Relaxed structures from a DFT study of HNEtMe adsorbed on bare Rh(111)

They can include metastable forms and reference structures, such as a clean host or a free molecule. Learned potentials proposed many of the starting structures, and made any amorphous part.

A slab (C3H9NRh64), relaxed in r2SCAN+rVV10 with the first 32 atoms held:
77
Lattice="10.7142 0 0 -5.3571 9.2788 0 0 0 27" pbc="T T F"
Rh 0 1.546 5
Rh 2.679 1.546 5
Rh 5.357 1.546 5
Rh 8.036 1.546 5
Rh -1.339 3.866 5
Rh 1.339 3.866 5
Rh 4.018 3.866 5
Rh 6.696 3.866 5
Rh -2.679 6.186 5
Rh 0 6.186 5
Rh 2.679 6.186 5
Rh 5.357 6.186 5
Rh -4.018 8.506 5
Rh -1.339 8.506 5
Rh 1.339 8.506 5
Rh 4.018 8.506 5
Rh 1.339 0.773 7.187
Rh 4.018 0.773 7.187
Rh 6.696 0.773 7.187
Rh 9.375 0.773 7.187
Rh 0 3.093 7.187
Rh 2.679 3.093 7.187
Rh 5.357 3.093 7.187
Rh 8.036 3.093 7.187
Rh -1.339 5.413 7.187
Rh 1.339 5.413 7.187
Rh 4.018 5.413 7.187
Rh 6.696 5.413 7.187
Rh -2.679 7.732 7.187
Rh 0 7.732 7.187
Rh 2.679 7.732 7.187
Rh 5.357 7.732 7.187
Rh 2.675 -0.001 9.333
Rh 10.71 0.002 9.335
Rh -1.342 2.325 9.335
Rh 1.332 2.325 9.336
Rh 4.013 2.322 9.337
Rh 6.691 2.322 9.337
Rh -2.679 4.644 9.334
Rh 2.67 4.644 9.333
Rh 5.352 4.642 9.336
Rh -4.02 6.962 9.332
Rh 4.009 6.962 9.336
Rh -0.005 9.276 9.335
Rh 2.672 9.278 9.334
Rh -0.003 4.654 9.355
Rh -1.337 6.957 9.358
Rh 1.324 6.954 9.358
Rh -0.008 1.547 11.49
Rh 2.67 1.549 11.491
Rh 8.028 1.549 11.493
Rh 5.35 1.553 11.492
Rh -1.355 3.862 11.481
Rh 1.348 3.855 11.484
Rh 4.014 3.868 11.492
Rh 6.686 3.869 11.492
Rh -2.708 6.191 11.485
Rh 2.69 6.185 11.486
Rh 5.349 6.191 11.491
Rh -4.029 8.512 11.492
Rh -1.357 8.527 11.486
Rh 1.334 8.521 11.481
Rh 4.011 8.512 11.491
Rh -0.002 6.186 11.625
H -1.069 4.351 13.791
N -0.129 6.212 13.774
H -1.008 6.721 13.882
H 0.985 7.985 13.972
H 0.635 4.328 14.246
H 1.893 6.489 14.265
C -0.304 4.872 14.387
C 0.938 6.992 14.429
H 0.753 7.101 15.501
C -0.736 4.899 15.843
H -1.641 5.498 15.972
H -0.966 3.881 16.162
H 0.038 5.287 16.506

A slab (C3H9NRh64), relaxed in r2SCAN+rVV10 with the first 32 atoms held:
77
Lattice="10.7142 0 0 -5.3571 9.2788 0 0 0 27" pbc="T T F"
Rh 0 1.546 5
Rh 2.679 1.546 5
Rh 5.357 1.546 5
Rh 8.036 1.546 5
Rh -1.339 3.866 5
Rh 1.339 3.866 5
Rh 4.018 3.866 5
Rh 6.696 3.866 5
Rh -2.679 6.186 5
Rh 0 6.186 5
Rh 2.679 6.186 5
Rh 5.357 6.186 5
Rh -4.018 8.506 5
Rh -1.339 8.506 5
Rh 1.339 8.506 5
Rh 4.018 8.506 5
Rh 1.339 0.773 7.187
Rh 4.018 0.773 7.187
Rh 6.696 0.773 7.187
Rh 9.375 0.773 7.187
Rh 0 3.093 7.187
Rh 2.679 3.093 7.187
Rh 5.357 3.093 7.187
Rh 8.036 3.093 7.187
Rh -1.339 5.413 7.187
Rh 1.339 5.413 7.187
Rh 4.018 5.413 7.187
Rh 6.696 5.413 7.187
Rh -2.679 7.732 7.187
Rh 0 7.732 7.187
Rh 2.679 7.732 7.187
Rh 5.357 7.732 7.187
Rh 2.676 -0.001 9.335
Rh 10.709 0.002 9.334
Rh -1.342 2.326 9.334
Rh 1.332 2.325 9.334
Rh 4.012 2.322 9.335
Rh 6.691 2.322 9.335
Rh -2.68 4.644 9.332
Rh 2.67 4.644 9.332
Rh 5.352 4.643 9.336
Rh -4.018 6.962 9.334
Rh 4.009 6.962 9.334
Rh -0.004 9.276 9.334
Rh 2.672 9.277 9.334
Rh -0.002 4.654 9.356
Rh -1.333 6.955 9.361
Rh 1.326 6.954 9.36
Rh -0.008 1.547 11.49
Rh 2.667 1.553 11.491
Rh 5.348 1.558 11.488
Rh 8.028 1.551 11.49
Rh -1.354 3.858 11.477
Rh 1.347 3.859 11.484
Rh 4.012 3.87 11.492
Rh 6.684 3.867 11.488
Rh -2.711 6.192 11.483
Rh 2.687 6.183 11.486
Rh 5.346 6.191 11.491
Rh -4.032 8.513 11.491
Rh -1.361 8.525 11.488
Rh 1.336 8.52 11.483
Rh 4.014 8.511 11.489
Rh -0.016 6.192 11.646
H 1.427 8.495 13.693
N -0.042 6.135 13.816
H -0.706 4.13 13.866
H 0.921 5.852 13.994
H -1.059 7.968 13.97
H -1.966 5.353 14.149
C -0.928 5.085 14.354
C -0.281 7.425 14.524
C 0.974 8.249 14.669
H 0.748 9.197 15.159
H 1.735 7.724 15.253
H -0.785 4.98 15.436
H -0.687 7.197 15.516

A slab (C3H9NRh64), relaxed in rev-vdW-DF2 with the first 32 atoms held:
77
Lattice="10.7806 0 0 -5.3903 9.3363 0 0 0 27.1674" pbc="T T F"
Rh 0 1.556 5.031
Rh 2.696 1.556 5.031
Rh 5.39 1.556 5.031
Rh 8.086 1.556 5.031
Rh -1.347 3.89 5.031
Rh 1.347 3.89 5.031
Rh 4.043 3.89 5.031
Rh 6.737 3.89 5.031
Rh -2.696 6.224 5.031
Rh 0 6.224 5.031
Rh 2.696 6.224 5.031
Rh 5.39 6.224 5.031
Rh -4.043 8.559 5.031
Rh -1.347 8.559 5.031
Rh 1.347 8.559 5.031
Rh 4.043 8.559 5.031
Rh 1.347 0.778 7.232
Rh 4.043 0.778 7.232
Rh 6.737 0.778 7.232
Rh 9.433 0.778 7.232
Rh 0 3.112 7.232
Rh 2.696 3.112 7.232
Rh 5.39 3.112 7.232
Rh 8.086 3.112 7.232
Rh -1.347 5.447 7.232
Rh 1.347 5.447 7.232
Rh 4.043 5.447 7.232
Rh 6.738 5.447 7.232
Rh -2.696 7.78 7.232
Rh 0 7.78 7.232
Rh 2.696 7.78 7.232
Rh 5.39 7.78 7.232
Rh 5.385 -0.001 9.394
Rh 8.077 -0.001 9.397
Rh 10.775 0.003 9.395
Rh 1.339 2.338 9.393
Rh 4.037 2.337 9.396
Rh 6.732 2.337 9.396
Rh 9.429 2.338 9.392
Rh -2.697 4.673 9.393
Rh -0.005 4.683 9.419
Rh 2.686 4.672 9.392
Rh 5.384 4.671 9.397
Rh -4.044 7.005 9.395
Rh -1.341 7 9.419
Rh 1.332 6.997 9.418
Rh 4.033 7.005 9.396
Rh -2.698 9.335 9.395
Rh -0.009 1.558 11.564
Rh 2.684 1.561 11.563
Rh 5.381 1.567 11.561
Rh 8.079 1.563 11.564
Rh -1.365 3.88 11.552
Rh 1.351 3.877 11.556
Rh 4.036 3.894 11.564
Rh 6.729 3.893 11.563
Rh -2.721 6.226 11.554
Rh 2.702 6.224 11.555
Rh 5.381 6.229 11.563
Rh -4.055 8.565 11.563
Rh -1.366 8.582 11.558
Rh 1.342 8.579 11.557
Rh 4.04 8.563 11.561
Rh -0.009 6.237 11.707
H 0 5.003 13.869
N -0.015 6.034 13.876
H 1.209 8.515 13.867
H 2.074 6.105 14.039
H -2.11 5.92 14.106
H -1.417 7.533 14.413
C -1.26 6.457 14.555
C 1.206 6.471 14.617
C 1.299 7.968 14.829
H 2.28 8.22 15.253
H 0.52 8.352 15.502
H 1.212 5.949 15.594
H -1.209 6.227 15.635

A slab (C3H9NRh64), relaxed in vdW-DF2 with the first 32 atoms held:
77
Lattice="11.1738 0 0 -5.5869 9.6768 0 0 0 28.1583" pbc="T T F"
Rh 0 1.612 5.215
Rh 2.794 1.612 5.215
Rh 5.587 1.612 5.215
Rh 8.381 1.612 5.215
Rh -1.396 4.032 5.215
Rh 1.396 4.032 5.215
Rh 4.19 4.032 5.215
Rh 6.983 4.032 5.215
Rh -2.794 6.451 5.215
Rh 0 6.451 5.215
Rh 2.794 6.451 5.215
Rh 5.587 6.451 5.215
Rh -4.19 8.871 5.215
Rh -1.396 8.871 5.215
Rh 1.396 8.871 5.215
Rh 4.19 8.871 5.215
Rh 1.396 0.806 7.495
Rh 4.19 0.806 7.495
Rh 6.983 0.806 7.495
Rh 9.777 0.806 7.495
Rh 0 3.226 7.495
Rh 2.794 3.226 7.495
Rh 5.587 3.226 7.495
Rh 8.381 3.226 7.495
Rh -1.396 5.645 7.495
Rh 1.396 5.645 7.495
Rh 4.19 5.645 7.495
Rh 6.983 5.645 7.495
Rh -2.794 8.064 7.495
Rh 0 8.064 7.495
Rh 2.794 8.064 7.495
Rh 5.587 8.064 7.495
Rh 11.169 0.003 9.732
Rh -1.399 2.424 9.73
Rh 1.388 2.425 9.731
Rh 4.184 2.422 9.734
Rh 6.978 2.422 9.735
Rh -2.794 4.843 9.73
Rh 2.784 4.843 9.729
Rh 5.582 4.842 9.735
Rh -4.19 7.261 9.732
Rh 4.179 7.261 9.732
Rh -2.796 9.675 9.733
Rh -0.004 9.675 9.731
Rh 2.785 9.675 9.734
Rh -0.005 4.857 9.765
Rh -1.386 7.253 9.766
Rh 1.376 7.25 9.766
Rh -0.008 1.615 11.983
Rh 2.783 1.618 11.984
Rh 5.578 1.625 11.982
Rh 8.375 1.62 11.986
Rh -1.416 4.021 11.971
Rh 1.401 4.018 11.975
Rh 4.184 4.036 11.984
Rh 6.974 4.034 11.983
Rh 2.805 6.45 11.97
Rh -2.823 6.452 11.969
Rh 5.578 6.456 11.983
Rh -4.202 8.878 11.982
Rh -1.415 8.898 11.976
Rh 1.393 8.895 11.971
Rh 4.188 8.875 11.98
Rh -0.008 6.471 12.178
H -0.084 5.244 14.451
N -0.04 6.265 14.455
H 1.381 8.675 14.5
H 2.054 6.212 14.664
H -2.146 6.268 14.688
H -1.377 7.831 15.002
C -1.281 6.755 15.138
C 1.213 6.625 15.226
C 1.402 8.127 15.448
H 2.378 8.3 15.906
H 0.639 8.549 16.104
H 1.169 6.109 16.195
H -1.247 6.522 16.209
